Relaxed structures from a DFT study of one HCl molecule in hydrogenated amorphous silicon, with 10% H (modelled as H12Si108)

They can include metastable forms, forms that only their symmetry keeps from distorting, and reference structures, such as a clean host or a free molecule. Many lattices were held, and may come from another functional. Learned potentials proposed many of the starting structures, and made any amorphous part.

A cell of the film with one added HCl (1 Cl, 13 H and 108 Si atoms), relaxed in r2SCAN+rVV10:
122
Lattice="13.2892 -0.4095 0.0703 -0.408 13.0607 -0.1195 0.0644 -0.1199 13.4596" pbc="T T T"
Si 1.004 12.868 -0.022
Si 4.322 8.364 0.397
Si 9.909 10.531 0.372
Si 10.632 8.267 0.47
Si 4.523 11.729 0.456
Si 6.63 12.678 0.466
Si 1.474 3.181 0.772
Si 8.898 6.659 0.801
Si 7.602 10.557 0.763
Si 3.586 0.488 0.873
Si 9.895 2.309 0.922
Si 4.291 6.094 0.976
Si 7.545 1.917 1.174
Si 10.234 4.642 1.439
Si 12.63 4.769 1.482
Si 0.438 1.246 1.656
Si 1.451 9.899 1.93
Si 3.839 10.058 1.972
Si 11.447 1.028 2.174
Si 10.74 11.719 2.219
Si 11.565 8.308 2.613
Si 7.887 7.376 2.838
Si 2.135 4.002 2.868
Si 12.609 10.374 2.883
Si 6.373 3.14 3.015
Si 3.209 6.067 3.013
Si 7.417 9.815 2.968
Si 12.862 6.414 3.138
Si 1.674 7.848 3.142
Si 3.724 0.545 3.213
Si 4.067 2.8 3.652
Si 1.486 0.609 3.766
Si 10.125 4.219 3.772
Si 5.254 10.074 3.846
Si 6.794 5.44 3.868
Si 9.142 11.265 3.924
Si 11.534 2.374 4.124
Si 9.795 7.906 4.087
Si 0.42 3.567 4.502
Si 4.252 12.053 4.649
Si 0.023 11.884 4.696
Si 11.019 6.09 4.798
Si 4.762 6.197 4.816
Si 7.287 2.152 5.015
H 2.973 11.36 5.043
Si 8.294 4.263 5.245
Si 8.804 0.199 5.255
Si 2.308 8.5 5.322
Si -0.124 5.611 5.48
Si 4.742 8.456 5.478
Si 9.884 9.691 5.533
Si 1.335 1.838 5.809
Si 10.864 1.125 5.988
Si 3.576 2.932 6.004
Si 0.865 10.178 6
Si 12.751 -0.21 6.564
Si 3.511 5.226 6.598
Si 1.645 6.641 6.551
Si 5.421 -0.194 6.848
Si 5.674 2.088 6.8
Si 7.981 10.066 6.835
Si 11.925 9.378 6.869
Si 7.265 12.31 6.968
Si 11.349 5.491 7.057
Si 9.011 5.141 7.318
Si 6.272 8.56 7.412
Si 1.739 10.979 7.977
H 12.913 3.857 8.105
Si 10.424 1.747 8.196
Si 11.904 7.44 8.187
Si 11.739 11.258 8.234
H 0.937 12.201 8.298
Si 7.494 6.686 8.404
Si 3.888 11.733 8.434
Si 9.457 10.868 8.476
Si 0.826 7.344 8.61
Cl 0.567 3.615 8.682
Si 9.102 -0.034 8.877
Si 6.727 2.722 8.858
Si 8.948 3.421 8.914
Si 3.904 5.372 8.946
H 11.657 1.681 9.029
Si 5.269 9.93 9.058
Si 6.139 4.958 9.33
H 3.193 4.144 9.395
H 0.824 6.269 9.645
Si 1.578 9.283 9.588
H 3.304 2.391 9.992
H 11.179 5.312 10.053
Si 10.963 6.787 10.235
Si 8.744 7.449 10.337
Si 8.91 9.79 10.431
Si 3.699 9.034 10.466
Si 2.939 12.499 10.539
Si 12.297 11.229 10.57
H 0.858 1.469 10.819
Si 6.238 1.651 10.924
Si 3.804 6.785 10.895
Si 6.688 10.441 10.862
Si 3.94 1.627 11.103
Si 9.408 0.042 11.218
Si 1.124 0.06 11.236
Si 9.077 3.713 11.311
Si 0.067 9.72 11.329
Si 5.795 5.701 11.501
Si 6.793 12.698 11.595
Si 10.255 11.221 11.687
H 11.858 2.034 11.824
H 9.677 4.992 11.783
H 0.35 5.241 11.867
Si 10.386 1.957 12.091
Si 3.458 10.749 12.053
Si 12.124 7.5 12.165
Si 7.57 7.001 12.36
Si 7.182 3.016 12.625
Si 6.394 9.033 12.765
H 0.826 3.566 13.027
Si 0.284 6.251 12.977
Si 2.655 6.765 12.959
Si 1.378 10.44 13.143
Si 5.243 4.202 13.202
Si 3.642 2.458 13.257

A cell of the film with one added HCl (1 Cl, 13 H and 108 Si atoms), relaxed in r2SCAN+rVV10:
122
Lattice="13.2892 -0.4095 0.0703 -0.408 13.0607 -0.1195 0.0644 -0.1199 13.4596" pbc="T T T"
Si 0.996 12.868 -0.018
Si 6.655 12.711 0.306
Si 10.591 8.297 0.419
Si 4.321 8.357 0.377
Si 9.878 10.549 0.362
Si 4.553 11.738 0.413
Si 7.571 10.574 0.75
Si 1.492 3.18 0.796
Si 8.89 6.67 0.796
Si 3.576 0.455 0.917
Si 9.898 2.345 0.894
Si 4.292 6.089 0.972
Si 7.562 1.947 1.066
Si 10.238 4.661 1.448
Si 12.63 4.781 1.456
Si 0.409 1.255 1.645
Si 1.475 9.916 1.938
Si 3.86 10.068 1.935
Si 11.42 1.042 2.153
Si 10.734 11.733 2.206
Si 11.557 8.356 2.521
Si 2.156 3.987 2.901
Si 7.917 7.37 2.86
Si 12.607 10.399 2.858
Si 6.426 3.116 3.023
Si 3.215 6.06 3.012
Si 12.858 6.492 3.02
Si 7.423 9.818 2.988
Si 1.677 7.839 3.118
Cl 6.767 -0.077 3.239
Si 3.625 0.476 3.271
H 6.318 11.653 3.436
Si 4.091 2.736 3.655
Si 1.404 0.604 3.775
Si 10.16 4.249 3.794
Si 6.801 5.436 3.861
Si 5.164 9.998 3.88
Si 9.197 11.279 3.973
Si 11.533 2.368 4.111
Si 9.872 7.872 4.073
Si 0.415 3.53 4.522
Si 11.23 6.082 4.712
Si -0.017 11.857 4.712
Si 4.08 11.959 4.732
Si 4.763 6.165 4.812
Si 7.403 2.229 5.078
H 2.837 11.272 5.217
Si 8.908 0.23 5.33
Si 8.332 4.347 5.264
Si 2.262 8.44 5.318
Si 4.704 8.389 5.516
Si 9.902 9.653 5.538
Si 1.347 1.809 5.835
Si 13.124 4.963 5.873
Si 10.947 1.153 6.021
Si 3.595 2.904 6.001
Si 0.857 10.152 6.001
Si 12.777 -0.223 6.601
Si 3.527 5.198 6.594
Si 1.633 6.577 6.568
Si 5.428 -0.216 6.836
Si 5.703 2.07 6.772
Si 7.986 10.064 6.825
Si 11.929 9.377 6.882
Si 11.264 5.604 7.046
Si 7.295 12.32 6.978
Si 8.97 5.206 7.343
Si 6.259 8.569 7.414
Si 1.742 10.938 7.982
Si 10.501 1.828 8.2
Si 11.936 7.468 8.221
Si 11.752 11.25 8.253
H 0.92 12.144 8.312
Si 7.433 6.696 8.435
Si 3.879 11.741 8.439
Si 9.467 10.872 8.465
Si 0.842 7.292 8.628
Si 6.735 2.722 8.827
Si 9.193 0.001 8.85
Si 8.95 3.449 8.889
Si 3.858 5.354 8.948
H 11.75 1.869 9.025
Si 5.25 9.93 9.049
H 3.019 4.18 9.34
Si 6.094 4.93 9.337
H 0.783 6.174 9.62
Si 1.579 9.243 9.602
H 3.289 2.421 10.047
H 11.177 5.314 10.025
Si 10.95 6.785 10.229
Si 8.73 7.453 10.338
Si 8.913 9.796 10.42
Si 3.699 9.035 10.478
Si 2.931 12.509 10.538
Si 12.298 11.222 10.585
H 0.843 1.471 10.811
Si 6.689 10.433 10.827
Si 6.24 1.666 10.88
Si 3.798 6.784 10.89
Si 3.948 1.631 11.123
Si 1.118 0.065 11.24
Si 9.443 0.067 11.182
Si 9.09 3.742 11.277
Si 0.063 9.708 11.331
Si 5.779 5.693 11.502
Si 6.811 12.703 11.463
Si 10.245 11.235 11.682
H 11.867 2.065 11.799
H 9.688 5.017 11.761
H 0.357 5.247 11.824
Si 10.396 1.987 12.072
Si 3.436 10.756 12.052
Si 12.108 7.494 12.155
Si 7.556 6.997 12.356
Si 7.19 3.054 12.563
Si 6.392 9.034 12.748
Si 0.275 6.24 12.949
H 0.876 3.599 13.047
Si 2.649 6.761 12.953
Si 1.362 10.439 13.148
Si 5.236 4.193 13.204
Si 3.658 2.426 13.296
